Relaxed structures from a DFT study of these cases:
- a 2-atom Ti cluster on monolayer 1T-HfS2
- a single Ti adatom on monolayer 1T-HfS2
- a 3-atom Ti cluster on monolayer 1T-HfS2
- a 4-atom Ti cluster on monolayer 1T-HfS2
- a 5-atom Ti cluster on monolayer 1T-HfS2
- a 6-atom Ti cluster on monolayer 1T-HfS2

They can include metastable forms and reference structures, such as a clean host or a free molecule. Learned potentials proposed many of the starting structures, and made any amorphous part.

A slab (Hf16S32Ti, net moment 2 μB), relaxed in r2SCAN+rVV10:
49
Lattice="14.534 0 0 7.267 12.5868 0 0 0 21.4" pbc="T T F"
S 3.655 2.094 1.977
S 7.273 2.101 2.008
S 10.903 2.099 2.016
S 14.53 2.094 1.977
S 5.458 5.249 2.008
S 9.086 5.247 2.017
S 12.716 5.244 2.002
S 16.361 5.254 1.982
S 7.277 8.392 2.001
S 10.896 8.39 1.977
S 14.547 8.396 1.982
S 18.164 8.389 1.987
S 9.1 11.548 2.01
S 16.358 11.541 2.008
S 19.99 11.546 2.002
S 12.726 11.559 1.977
Hf 3.634 0.001 3.446
Hf 14.526 0.015 3.412
Hf 5.436 3.133 3.424
Hf 1.822 3.158 3.382
Hf 12.728 3.154 3.449
Hf 3.63 6.274 3.446
Hf 10.912 6.3 3.449
Hf 14.523 6.287 3.439
Hf 9.093 9.425 3.411
Hf 12.73 9.439 3.382
Hf 16.332 9.447 3.446
Hf 19.942 9.415 3.382
Hf 14.515 12.581 3.424
Hf 10.89 0.007 3.45
Hf 9.085 3.147 3.459
Hf 7.268 6.281 3.451
S 5.442 1.044 4.891
S 9.078 1.041 4.883
S 12.729 1.04 4.885
S 1.802 1.131 4.925
S 3.619 4.189 4.876
S 7.257 4.195 4.883
S 10.906 4.199 4.886
S 14.539 4.197 4.87
S 12.721 7.346 4.87
S 16.348 7.341 4.87
S 5.443 7.355 4.871
S 9.082 7.358 4.885
S 10.964 10.436 4.925
S 7.221 10.462 4.932
S 14.521 10.479 4.876
S 18.175 10.477 4.872
Ti 9.11 11.553 5.797

A slab (Hf16S32Ti, net moment 2 μB), relaxed in r2SCAN+rVV10:
49
Lattice="14.534 0 0 7.267 12.5868 0 0 0 21.4" pbc="T T F"
S 3.632 2.097 2.002
S 7.268 2.104 1.988
S 10.901 2.099 2.002
S 14.532 2.105 1.988
S 5.456 5.243 1.988
S 9.083 5.244 2.013
S 12.717 5.244 2.013
S 16.344 5.242 1.99
S 7.268 8.391 2.002
S 10.899 8.391 2.013
S 14.531 8.39 2.002
S 18.166 8.397 1.982
S 9.089 11.533 1.988
S 12.711 11.534 1.99
S 16.355 11.534 1.982
S 19.979 11.535 1.98
Hf 10.903 0.005 3.441
Hf 9.085 3.142 3.442
Hf 12.719 3.14 3.442
Hf 5.462 3.153 3.413
Hf 16.343 3.152 3.418
Hf 7.263 6.297 3.442
Hf 14.537 6.294 3.44
Hf 18.167 6.323 3.392
Hf 5.455 9.439 3.441
Hf 9.079 9.444 3.442
Hf 12.719 9.442 3.44
Hf 16.347 9.437 3.44
Hf 10.901 12.578 3.418
Hf 14.56 12.571 3.392
Hf 21.778 12.574 3.389
Hf 10.9 6.293 3.452
S 1.75 1.011 4.927
S 5.517 1.011 4.926
S 9.083 1.042 4.874
S 12.721 1.04 4.874
S 7.253 4.187 4.889
S 10.9 4.19 4.885
S 14.548 4.187 4.889
S 3.634 4.272 4.926
S 5.443 7.345 4.874
S 9.078 7.345 4.885
S 12.722 7.345 4.884
S 16.358 7.344 4.874
S 7.261 10.496 4.874
S 10.9 10.505 4.889
S 14.539 10.495 4.873
S 18.168 10.489 4.873
Ti 3.635 2.098 5.806

A slab (Hf16S32Ti, net moment 2 μB), relaxed in PBEsol:
49
Lattice="14.3895 0 0 7.1948 12.4617 0 0 0 21.1873" pbc="T T F"
S 3.597 2.077 1.927
S 7.201 2.08 1.941
S 14.382 2.081 1.94
S 5.401 5.197 1.941
S 16.182 5.197 1.941
S 17.986 8.317 1.947
S 8.993 11.415 1.94
S 12.591 11.416 1.94
S 16.196 11.418 1.947
S 19.777 11.418 1.946
S 10.792 2.074 1.964
S 8.993 5.192 1.971
S 12.591 5.192 1.971
S 7.192 8.309 1.964
S 10.792 8.308 1.971
S 14.392 8.309 1.964
Hf 10.793 0.005 3.418
Hf 5.4 3.118 3.361
Hf 8.992 3.11 3.409
Hf 12.594 3.109 3.408
Hf 16.187 3.116 3.363
Hf 7.189 6.232 3.409
Hf 10.792 6.231 3.419
Hf 14.395 6.231 3.408
Hf 17.986 6.256 3.362
Hf 5.401 9.345 3.418
Hf 16.184 9.344 3.418
Hf 8.989 9.352 3.408
Hf 12.594 9.351 3.407
Hf 14.411 12.448 3.361
Hf 21.564 12.45 3.359
Hf 10.792 12.46 3.363
S 1.739 1.004 4.898
S 5.455 1.005 4.898
S 8.986 1.033 4.855
S 12.599 1.033 4.855
S 7.171 4.14 4.856
S 10.792 4.147 4.86
S 14.413 4.14 4.857
S 3.598 4.221 4.899
S 5.388 7.266 4.855
S 8.988 7.272 4.86
S 12.597 7.273 4.859
S 16.197 7.265 4.855
S 7.194 10.395 4.855
S 10.792 10.412 4.856
S 14.39 10.394 4.855
S 17.987 10.385 4.86
Ti 3.596 2.076 5.726

A slab (Hf16S32Ti, net moment 2 μB), relaxed in rev-vdW-DF2:
49
Lattice="14.5171 0 0 7.2586 12.5722 0 0 0 21.3752" pbc="T T F"
S 3.629 2.095 1.959
S 7.264 2.098 1.968
S 10.888 2.093 1.989
S 14.511 2.099 1.967
S 5.449 5.242 1.968
S 9.073 5.238 1.998
S 12.702 5.238 1.997
S 16.326 5.241 1.968
S 7.257 8.383 1.989
S 10.887 8.381 1.997
S 14.519 8.383 1.989
S 18.146 8.39 1.972
S 9.073 11.517 1.967
S 12.702 11.518 1.967
S 16.339 11.52 1.972
S 19.953 11.52 1.971
Hf 10.889 0.005 3.447
Hf 5.45 3.147 3.393
Hf 9.072 3.138 3.439
Hf 12.706 3.137 3.438
Hf 16.329 3.145 3.396
Hf 7.253 6.288 3.439
Hf 10.888 6.286 3.45
Hf 14.523 6.286 3.437
Hf 18.145 6.314 3.389
Hf 5.449 9.427 3.447
Hf 9.069 9.435 3.438
Hf 12.705 9.434 3.437
Hf 16.328 9.427 3.446
Hf 10.888 12.568 3.396
Hf 14.54 12.558 3.389
Hf 21.754 12.56 3.387
S 1.752 1.012 4.936
S 5.505 1.014 4.936
S 9.067 1.042 4.887
S 12.709 1.042 4.888
S 7.237 4.178 4.891
S 10.888 4.184 4.894
S 14.539 4.178 4.892
S 3.63 4.261 4.937
S 5.436 7.332 4.888
S 9.068 7.337 4.894
S 12.708 7.337 4.893
S 16.34 7.331 4.888
S 7.257 10.485 4.888
S 10.888 10.502 4.892
S 14.518 10.485 4.887
S 18.147 10.477 4.892
Ti 3.627 2.094 5.782

A slab (Hf16S32Ti2, net moment 2 μB), relaxed in r2SCAN+rVV10:
50
Lattice="14.534 0 0 7.267 12.5868 0 0 0 21.4" pbc="T T F"
S 3.667 2.103 1.94
S 14.499 2.118 1.904
S 9.099 11.517 1.931
S 7.26 2.106 1.991
S 10.88 2.094 1.984
S 5.453 5.247 2.048
S 9.068 5.251 2.033
S 12.715 5.265 1.982
S 16.389 5.264 1.99
S 7.237 8.391 2.04
S 10.912 8.397 1.977
S 14.574 8.401 1.99
S 16.354 11.517 2.008
S 19.989 11.499 2.007
S 12.687 11.558 1.996
S 18.192 8.384 2.06
Hf 1.827 3.08 3.343
Hf 9.091 9.429 3.321
Hf 12.775 9.462 3.349
Hf 0.074 0.025 3.357
Hf 10.924 0.016 3.425
Hf 5.416 3.107 3.423
Hf 12.735 3.134 3.39
Hf 14.548 6.259 3.429
Hf 14.511 12.576 3.375
Hf 3.526 0.062 3.509
Hf 9.077 3.129 3.45
Hf 7.263 6.265 3.499
Hf 10.917 6.282 3.458
Hf 18.162 6.292 3.467
Hf 16.352 9.452 3.483
Hf 19.97 9.46 3.487
S 12.726 1.056 4.842
S 14.534 4.188 4.84
S 12.736 7.361 4.841
S 5.514 1.007 4.948
S 9.079 1.032 4.859
S 1.601 1.19 4.907
S 7.251 4.166 4.906
S 10.912 4.189 4.863
S 5.449 7.34 4.923
S 16.343 7.332 4.899
S 9.101 7.384 4.868
S 10.944 10.436 4.919
S 14.519 10.488 4.879
S 18.173 10.512 4.913
S 3.612 4.163 4.968
S 7.32 10.51 4.962
Ti 3.568 1.934 5.844
Ti 9.241 11.713 5.827

A slab (Hf16S32Ti2, net moment 2 μB), relaxed in r2SCAN+rVV10:
50
Lattice="14.534 0 0 7.267 12.5868 0 0 0 21.4" pbc="T T F"
S 14.528 8.358 1.921
S 12.685 11.55 1.922
S 16.396 11.564 1.879
S 7.223 2.134 1.995
S 10.903 2.125 1.977
S 14.552 2.108 2.037
S 12.705 5.245 1.988
S 9.049 5.262 2.01
S 18.177 8.336 1.996
S 7.265 8.354 2.012
S 10.928 8.408 1.999
S 9.078 11.529 1.989
S 20.009 11.527 1.977
S 3.637 2.108 2.053
S 5.419 5.227 2.079
S 16.363 5.243 2.052
Hf 16.299 9.461 3.329
Hf 14.527 12.532 3.327
Hf 9.078 3.121 3.428
Hf 10.875 6.324 3.378
Hf 14.513 6.307 3.367
Hf 9.099 9.406 3.38
Hf 19.959 9.449 3.428
Hf 10.905 12.559 3.374
Hf 18.152 12.577 3.37
Hf 5.46 3.146 3.493
Hf 12.7 3.146 3.455
Hf 16.337 3.137 3.509
Hf 3.638 6.303 3.494
Hf 7.274 6.298 3.502
Hf 12.843 9.512 3.478
Hf 7.26 12.572 3.455
S 9.088 1.041 4.829
S 18.162 10.497 4.829
S 1.837 1.011 4.892
S 12.701 1.039 4.858
S 3.629 4.193 4.938
S 7.277 4.171 4.918
S 10.886 4.211 4.855
S 14.512 4.233 4.889
S 9.084 7.342 4.899
S 12.662 7.316 4.926
S 5.434 7.364 4.919
S 7.273 10.469 4.856
S 10.85 10.452 4.928
S 14.802 10.645 4.861
S 5.45 0.958 4.965
S 16.27 7.387 4.965
Ti 14.354 8.641 5.844
Ti 12.843 11.261 5.846

A slab (Hf16S32Ti2, net moment 6.5 μB), relaxed in r2SCAN+rVV10:
50
Lattice="14.534 0 0 7.267 12.5868 0 0 0 21.4" pbc="T T F"
S 3.635 2.098 2.01
S 7.269 2.098 2.013
S 10.894 2.114 1.976
S 14.547 2.111 1.978
S 5.452 5.246 2.013
S 9.088 5.248 2.005
S 16.347 5.248 2.007
S 12.719 5.252 2.001
S 7.281 8.379 1.977
S 10.908 8.39 2.003
S 14.526 8.387 2.001
S 18.157 8.378 1.979
S 9.103 11.541 1.978
S 12.718 11.533 2.008
S 16.334 11.538 1.979
S 19.99 11.541 2.001
Hf 0.033 0.018 3.393
Hf 10.868 0.02 3.377
Hf 5.451 3.147 3.442
Hf 16.346 3.149 3.438
Hf 9.089 3.154 3.445
Hf 12.719 3.162 3.406
Hf 7.277 6.292 3.448
Hf 18.161 6.288 3.444
Hf 5.452 9.397 3.37
Hf 9.101 9.435 3.41
Hf 16.324 9.428 3.403
Hf 10.901 12.582 3.441
Hf 14.527 12.585 3.444
Hf 10.897 6.291 3.457
Hf 14.531 6.287 3.457
Hf 12.71 9.441 3.458
S 1.805 1.043 4.889
S 5.45 1.048 4.886
S 9.1 1.04 4.884
S 12.713 1.085 4.897
S 3.632 4.197 4.886
S 7.269 4.196 4.888
S 10.906 4.189 4.887
S 14.529 4.188 4.888
S 9.082 7.35 4.888
S 12.716 7.342 4.898
S 5.449 7.362 4.881
S 16.352 7.352 4.884
S 7.291 10.467 4.899
S 10.892 10.489 4.891
S 14.544 10.486 4.886
S 18.142 10.471 4.889
Ti 19.978 11.541 5.921
Ti 19.701 11.468 8.373

A slab (Hf16S32Ti2, net moment 1.5 μB), relaxed in PBEsol:
50
Lattice="14.3895 0 0 7.1948 12.4617 0 0 0 21.1873" pbc="T T F"
S 14.348 2.103 1.848
S 3.635 2.093 1.867
S 7.202 2.079 1.942
S 10.768 2.07 1.945
S 12.586 5.218 1.947
S 10.796 8.306 1.944
S 9.002 11.387 1.866
S 12.558 11.444 1.939
S 5.4 5.216 2.015
S 8.976 5.204 2.005
S 16.234 5.224 1.956
S 7.173 8.298 2.019
S 14.432 8.312 1.954
S 18.015 8.288 2.024
S 16.202 11.387 1.955
S 19.781 11.367 1.954
Hf 0.051 0.02 3.291
Hf 1.807 3.059 3.293
Hf 5.39 3.1 3.337
Hf 9.003 9.363 3.331
Hf 12.634 9.362 3.314
Hf 14.393 12.423 3.323
Hf 10.819 0.01 3.397
Hf 3.478 0.072 3.42
Hf 8.992 3.103 3.431
Hf 12.6 3.107 3.354
Hf 10.804 6.234 3.433
Hf 14.398 6.197 3.403
Hf 7.206 6.222 3.488
Hf 17.979 6.232 3.468
Hf 16.191 9.346 3.463
Hf 19.767 9.346 3.461
S 8.978 1.008 4.832
S 12.607 1.039 4.811
S 1.569 1.17 4.83
S 10.808 4.144 4.846
S 14.396 4.136 4.814
S 12.61 7.301 4.829
S 5.44 0.989 4.892
S 3.583 4.082 4.941
S 7.164 4.11 4.881
S 5.393 7.272 4.927
S 9.017 7.322 4.873
S 16.172 7.256 4.896
S 7.25 10.431 4.941
S 10.856 10.372 4.889
S 14.376 10.388 4.855
S 17.992 10.406 4.895
Ti 3.514 1.859 5.77
Ti 9.143 11.604 5.769

A slab (Hf16S32Ti2, net moment 0.6 μB), relaxed in rev-vdW-DF2:
50
Lattice="14.5171 0 0 7.2586 12.5722 0 0 0 21.3752" pbc="T T F"
S 3.661 2.107 1.899
S 14.474 2.122 1.878
S 9.082 11.497 1.898
S 7.264 2.096 1.968
S 10.865 2.09 1.97
S 9.057 5.249 2.027
S 5.447 5.255 2.038
S 12.697 5.263 1.973
S 16.374 5.267 1.981
S 7.24 8.373 2.036
S 10.895 8.379 1.967
S 14.56 8.386 1.978
S 18.174 8.364 2.043
S 12.667 11.548 1.977
S 16.346 11.489 1.981
S 19.959 11.475 1.981
Hf 0.054 0.024 3.325
Hf 1.823 3.084 3.325
Hf 9.083 9.443 3.348
Hf 12.752 9.444 3.339
Hf 10.917 0.013 3.427
Hf 5.431 3.121 3.369
Hf 12.711 3.136 3.387
Hf 14.524 6.251 3.434
Hf 14.525 12.533 3.35
Hf 3.501 0.076 3.473
Hf 9.07 3.13 3.458
Hf 7.269 6.272 3.513
Hf 10.899 6.288 3.465
Hf 18.139 6.288 3.488
Hf 16.336 9.428 3.496
Hf 19.941 9.429 3.481
S 12.713 1.05 4.848
S 14.52 4.178 4.85
S 5.502 1 4.937
S 9.06 1.02 4.866
S 1.57 1.191 4.892
S 7.229 4.15 4.912
S 10.9 4.183 4.88
S 16.319 7.318 4.926
S 9.093 7.384 4.902
S 12.721 7.363 4.862
S 10.952 10.449 4.93
S 14.509 10.479 4.89
S 18.155 10.497 4.926
S 3.616 4.125 4.975
S 5.442 7.336 4.952
S 7.317 10.521 4.972
Ti 3.555 1.879 5.813
Ti 9.23 11.703 5.812

A slab (Hf16S32Ti2, net moment 1.4 μB), relaxed in PBEsol:
50
Lattice="14.3895 0 0 7.1948 12.4617 0 0 0 21.1873" pbc="T T F"
S 10.794 2.041 1.936
S 7.194 2.085 1.944
S 14.398 2.081 1.943
S 16.173 5.174 1.948
S 17.991 8.258 1.852
S 16.162 11.449 1.864
S 19.82 11.448 1.866
S 3.598 2.056 2.007
S 5.413 5.176 1.954
S 9.016 5.228 1.953
S 12.571 5.22 1.956
S 7.242 8.33 1.955
S 10.79 8.338 2.015
S 14.347 8.331 1.954
S 9.014 11.416 2.014
S 12.572 11.409 2.014
Hf 7.206 0.006 3.321
Hf 12.563 3.13 3.324
Hf 9.032 3.152 3.313
Hf 16.236 9.38 3.29
Hf 19.74 9.383 3.297
Hf 21.556 12.459 3.35
Hf 5.399 3.127 3.44
Hf 16.174 3.12 3.431
Hf 14.412 6.245 3.397
Hf 17.986 6.244 3.362
Hf 7.171 6.257 3.41
Hf 17.988 12.325 3.416
Hf 3.583 0.013 3.486
Hf 10.796 6.234 3.458
Hf 8.99 9.34 3.461
Hf 12.577 9.327 3.45
S 7.232 4.156 4.831
S 14.356 4.157 4.834
S 5.384 7.286 4.82
S 16.198 7.286 4.815
S 17.989 10.133 4.833
S 1.746 1.032 4.885
S 5.451 1.03 4.871
S 9.015 1.095 4.884
S 12.567 1.104 4.893
S 10.787 4.14 4.853
S 3.595 4.17 4.852
S 8.976 7.262 4.893
S 12.61 7.264 4.891
S 7.14 10.4 4.943
S 10.796 10.376 4.923
S 14.454 10.409 4.938
Ti 16.403 11.459 5.761
Ti 19.583 11.457 5.764

A slab (Hf16S32Ti2, net moment 3.6 μB), relaxed in rev-vdW-DF2:
50
Lattice="14.5171 0 0 7.2586 12.5722 0 0 0 21.3752" pbc="T T F"
S 3.626 2.094 1.997
S 7.26 2.095 1.997
S 10.882 2.113 1.962
S 14.519 2.111 1.96
S 5.444 5.24 1.997
S 9.077 5.241 1.998
S 16.327 5.239 1.995
S 12.701 5.254 1.982
S 7.271 8.369 1.963
S 10.901 8.373 1.983
S 14.507 8.376 1.983
S 18.136 8.368 1.955
S 9.087 11.518 1.961
S 12.701 11.52 1.995
S 16.315 11.522 1.955
S 19.959 11.523 1.963
Hf 0.023 0.013 3.353
Hf 10.858 0.014 3.356
Hf 5.443 3.143 3.44
Hf 9.077 3.147 3.445
Hf 16.327 3.147 3.445
Hf 12.704 3.181 3.403
Hf 7.264 6.286 3.446
Hf 18.138 6.287 3.444
Hf 5.442 9.395 3.353
Hf 9.109 9.411 3.404
Hf 16.304 9.415 3.402
Hf 10.889 12.567 3.445
Hf 14.515 12.566 3.443
Hf 10.886 6.284 3.458
Hf 14.522 6.286 3.456
Hf 12.705 9.433 3.457
S 1.79 1.033 4.882
S 5.445 1.046 4.897
S 9.097 1.034 4.885
S 12.702 1.099 4.917
S 3.629 4.192 4.897
S 7.26 4.192 4.898
S 10.895 4.185 4.901
S 14.512 4.186 4.899
S 9.072 7.343 4.901
S 12.704 7.334 4.905
S 16.334 7.344 4.9
S 5.444 7.361 4.884
S 7.302 10.451 4.918
S 10.881 10.475 4.9
S 14.528 10.475 4.901
S 18.107 10.453 4.909
Ti 19.96 11.526 5.848
Ti 19.632 11.411 8.288

A slab (Hf16S32Ti3, net moment 2 μB), relaxed in r2SCAN+rVV10:
51
Lattice="14.534 0 0 7.267 12.5868 0 0 0 21.4" pbc="T T F"
S 14.534 2.082 1.928
S 10.886 8.399 1.928
S 18.182 8.4 1.928
S 3.656 2.118 2.019
S 10.879 2.118 2.019
S 5.443 5.215 2.019
S 9.091 5.216 2.019
S 12.738 5.256 1.977
S 16.329 5.257 1.978
S 7.267 8.37 1.966
S 14.534 8.366 1.978
S 9.102 11.549 1.965
S 12.746 11.547 2.019
S 16.322 11.547 2.019
S 19.965 11.548 1.966
S 7.267 2.098 2.082
Hf 14.534 0.002 3.389
Hf 12.754 3.166 3.377
Hf 16.314 3.164 3.376
Hf 7.268 6.302 3.434
Hf 10.935 6.316 3.377
Hf 18.134 6.315 3.375
Hf 9.086 9.439 3.389
Hf 12.714 9.4 3.376
Hf 16.352 9.4 3.376
Hf 19.981 9.438 3.39
Hf 10.893 12.583 3.434
Hf 18.175 12.583 3.434
Hf 5.441 3.153 3.483
Hf 9.095 3.153 3.482
Hf 14.533 6.293 3.542
Hf 14.534 12.575 3.483
S 1.808 1.044 4.848
S 12.726 1.043 4.849
S 5.45 7.352 4.848
S 9.082 7.353 4.848
S 7.267 10.489 4.822
S 10.891 10.484 4.848
S 18.176 10.484 4.848
S 5.438 1.042 4.914
S 9.097 1.042 4.914
S 7.268 4.21 4.914
S 14.535 3.921 4.983
S 3.573 4.231 4.951
S 10.961 4.231 4.952
S 12.479 7.481 4.983
S 16.588 7.479 4.982
S 14.534 10.419 4.951
Ti 12.936 5.371 5.816
Ti 16.133 5.37 5.816
Ti 14.534 8.14 5.816

A slab (Hf16S32Ti3, net moment 2 μB), relaxed in r2SCAN+rVV10:
51
Lattice="14.534 0 0 7.267 12.5868 0 0 0 21.4" pbc="T T F"
S 14.564 2.08 1.92
S 3.607 2.111 1.981
S 7.232 2.075 1.961
S 10.912 2.092 1.984
S 12.726 5.238 1.984
S 16.344 5.233 2.046
S 5.421 5.251 2.013
S 9.062 5.256 1.955
S 7.246 8.413 2.013
S 10.902 8.434 1.961
S 14.556 8.361 2.024
S 18.173 8.389 2.043
S 12.765 11.51 1.96
S 16.387 11.534 2.025
S 9.057 11.556 1.984
S 19.991 11.552 2.048
Hf 9.044 3.126 3.316
Hf 10.899 6.338 3.316
Hf 10.941 12.563 3.329
Hf 5.416 3.145 3.433
Hf 12.808 3.094 3.376
Hf 7.246 6.305 3.438
Hf 12.737 9.427 3.438
Hf 9.067 9.471 3.434
Hf 14.553 12.575 3.438
Hf 10.922 0.025 3.45
Hf 14.54 0.071 3.455
Hf 16.296 3.107 3.453
Hf 14.523 6.259 3.452
Hf 18.145 6.28 3.478
Hf 16.368 9.429 3.471
Hf 19.985 9.466 3.48
S 5.455 1.034 4.842
S 7.271 4.181 4.832
S 10.803 4.252 4.842
S 9.098 7.347 4.832
S 10.915 10.493 4.841
S 1.982 0.955 4.925
S 9.077 1.091 4.861
S 3.615 4.164 4.908
S 5.459 7.337 4.899
S 12.676 7.328 4.86
S 16.345 7.338 4.914
S 7.285 10.522 4.909
S 14.529 10.492 4.89
S 18.168 10.498 4.914
S 12.673 1.052 5.025
S 14.511 4.234 5.026
Ti 14.698 2.008 5.915
Ti 12.516 3.264 6.198
Ti 13.53 2.588 8.4

A slab (Hf16S32Ti3), relaxed in r2SCAN+rVV10:
51
Lattice="14.534 0 0 7.267 12.5868 0 0 0 21.4" pbc="T T F"
S 14.727 8.273 1.648
S 12.71 11.763 1.648
S 16.437 11.589 1.771
S 14.544 2.106 1.92
S 7.23 2.199 1.919
S 10.889 2.16 1.919
S 18.241 8.308 1.913
S 20.032 11.498 1.917
S 3.668 2.076 2.035
S 12.634 5.307 2.044
S 16.349 5.286 2.035
S 9.095 11.437 2.04
S 5.493 5.268 2.13
S 9.066 5.293 2.134
S 7.302 8.349 2.131
S 11.042 8.471 2.621
Hf 13.129 9.678 2.855
Hf 7.273 0.024 3.205
Hf 16.381 9.434 3.195
Hf 18.163 12.584 3.246
Hf 14.525 0.046 3.373
Hf 9.044 3.085 3.411
Hf 12.752 3.119 3.375
Hf 1.838 3.162 3.394
Hf 14.475 6.377 3.447
Hf 19.914 9.435 3.409
Hf 10.939 12.499 3.44
Hf 5.44 3.13 3.479
Hf 18.146 6.291 3.477
Hf 7.272 6.295 3.648
Hf 8.866 9.538 3.647
Hf 10.876 6.054 3.654
S 14.746 10.604 4.679
S 9.083 0.976 4.757
S 12.694 1.035 4.78
S 1.801 1.074 4.81
S 14.547 4.171 4.814
S 18.106 10.523 4.753
S 5.519 0.967 4.895
S 3.612 4.184 4.907
S 16.323 7.445 4.893
S 7.077 10.586 4.95
S 10.889 3.98 4.954
S 7.278 4.12 4.956
S 5.393 7.391 4.953
S 9.131 7.374 5.066
Ti 11.396 8.682 5.076
S 12.707 6.719 5.37
S 10.355 10.801 5.365
Ti 14.185 8.522 5.517
Ti 12.668 11.155 5.523

A slab (Hf16S32Ti3), relaxed in PBEsol:
51
Lattice="14.3895 0 0 7.1948 12.4617 0 0 0 21.1873" pbc="T T F"
S 14.39 2.055 1.892
S 12.612 5.205 1.913
S 16.167 5.205 1.913
S 7.195 8.285 1.943
S 10.773 8.319 1.892
S 14.39 8.283 1.913
S 18.006 8.319 1.892
S 9.013 11.434 1.943
S 19.766 11.434 1.943
S 3.619 2.091 1.974
S 7.195 2.077 2.034
S 10.77 2.091 1.974
S 5.394 5.166 1.974
S 8.995 5.166 1.974
S 12.614 11.435 1.974
S 16.165 11.435 1.974
Hf 12.621 3.139 3.337
Hf 16.158 3.14 3.337
Hf 10.828 6.245 3.337
Hf 17.951 6.245 3.337
Hf 12.596 9.308 3.337
Hf 16.183 9.308 3.337
Hf 14.39 0.006 3.372
Hf 5.387 3.121 3.444
Hf 9.003 3.121 3.443
Hf 7.195 6.237 3.415
Hf 8.999 9.343 3.372
Hf 19.78 9.343 3.372
Hf 10.786 12.458 3.415
Hf 14.39 12.45 3.444
Hf 17.993 12.458 3.415
Hf 14.39 6.231 3.486
S 1.79 1.05 4.833
S 12.599 1.05 4.833
S 5.382 7.271 4.833
S 9.008 7.271 4.833
S 7.195 10.385 4.813
S 10.798 10.371 4.833
S 17.981 10.371 4.833
S 5.388 1.034 4.892
S 9.002 1.034 4.892
S 14.389 3.927 4.921
S 3.544 4.185 4.923
S 7.195 4.164 4.892
S 10.846 4.185 4.922
S 12.394 7.383 4.921
S 16.384 7.383 4.921
S 14.389 10.323 4.923
Ti 12.791 5.308 5.774
Ti 15.988 5.308 5.774
Ti 14.39 8.077 5.774

A slab (Hf16S32Ti3, net moment 2 μB), relaxed in rev-vdW-DF2:
51
Lattice="14.5171 0 0 7.2586 12.5722 0 0 0 21.3752" pbc="T T F"
S 14.517 2.073 1.918
S 12.73 5.255 1.948
S 16.304 5.254 1.947
S 14.517 8.35 1.948
S 10.868 8.393 1.918
S 18.166 8.393 1.918
S 3.646 2.113 1.998
S 7.258 2.095 2.047
S 10.871 2.113 1.998
S 5.437 5.215 1.998
S 9.08 5.215 1.998
S 7.259 8.362 1.965
S 9.09 11.534 1.965
S 12.726 11.53 1.998
S 16.308 11.53 1.998
S 19.944 11.534 1.965
Hf 14.517 0.006 3.403
Hf 12.738 3.17 3.369
Hf 16.296 3.17 3.369
Hf 7.259 6.296 3.439
Hf 10.929 6.304 3.369
Hf 18.105 6.304 3.368
Hf 9.079 9.426 3.403
Hf 12.708 9.384 3.369
Hf 16.326 9.385 3.368
Hf 19.956 9.426 3.403
Hf 10.88 12.567 3.439
Hf 18.155 12.567 3.438
Hf 5.436 3.147 3.463
Hf 9.081 3.147 3.463
Hf 14.518 6.286 3.528
Hf 14.517 12.563 3.463
S 7.258 10.477 4.847
S 5.438 1.044 4.916
S 9.079 1.044 4.916
S 1.809 1.055 4.865
S 12.708 1.054 4.865
S 7.258 4.198 4.916
S 5.435 7.335 4.865
S 9.082 7.335 4.865
S 10.891 10.469 4.865
S 18.143 10.469 4.865
S 14.517 3.934 4.985
S 3.581 4.218 4.956
S 10.936 4.218 4.956
S 12.479 7.462 4.986
S 16.555 7.462 4.985
S 14.517 10.421 4.956
Ti 12.889 5.346 5.815
Ti 16.145 5.346 5.814
Ti 14.517 8.166 5.815

A slab (Hf16S32Ti3, net moment 2 μB), relaxed in PBEsol:
51
Lattice="14.3895 0 0 7.1948 12.4617 0 0 0 21.1873" pbc="T T F"
S 7.153 2.05 1.897
S 14.434 2.047 1.889
S 3.578 2.103 1.912
S 10.839 2.075 1.914
S 8.982 5.22 1.915
S 10.787 8.348 1.948
S 12.627 11.381 1.918
S 16.154 11.363 1.914
S 5.378 5.212 1.966
S 12.62 5.223 1.959
S 16.201 5.196 2.012
S 7.187 8.337 1.986
S 14.402 8.262 2
S 17.987 8.308 2.012
S 8.975 11.434 1.955
S 19.828 11.45 2.002
Hf 17.878 12.411 3.243
Hf 3.616 0.01 3.294
Hf 8.958 3.098 3.256
Hf 12.696 3.117 3.326
Hf 10.796 6.255 3.327
Hf 0.053 0.055 3.423
Hf 5.361 3.117 3.377
Hf 16.159 3.097 3.449
Hf 3.583 6.208 3.448
Hf 7.178 6.244 3.414
Hf 12.597 9.329 3.434
Hf 9 9.358 3.44
Hf 19.786 9.369 3.442
Hf 14.342 12.454 3.392
Hf 14.394 6.17 3.46
Hf 16.17 9.273 3.456
S 5.41 1.038 4.827
S 9.02 1.05 4.776
S 7.212 4.125 4.793
S 10.679 4.185 4.806
S 9.003 7.27 4.839
S 10.809 10.404 4.838
S 1.981 0.961 4.894
S 3.604 4.128 4.893
S 5.412 7.275 4.88
S 12.555 7.256 4.87
S 16.202 7.263 4.929
S 7.195 10.428 4.895
S 14.385 10.398 4.867
S 17.977 10.446 4.852
S 12.489 1.122 4.977
S 14.39 4.16 5.023
Ti 14.55 1.967 5.882
Ti 12.401 3.248 6.139
Ti 12.591 1.013 7.28
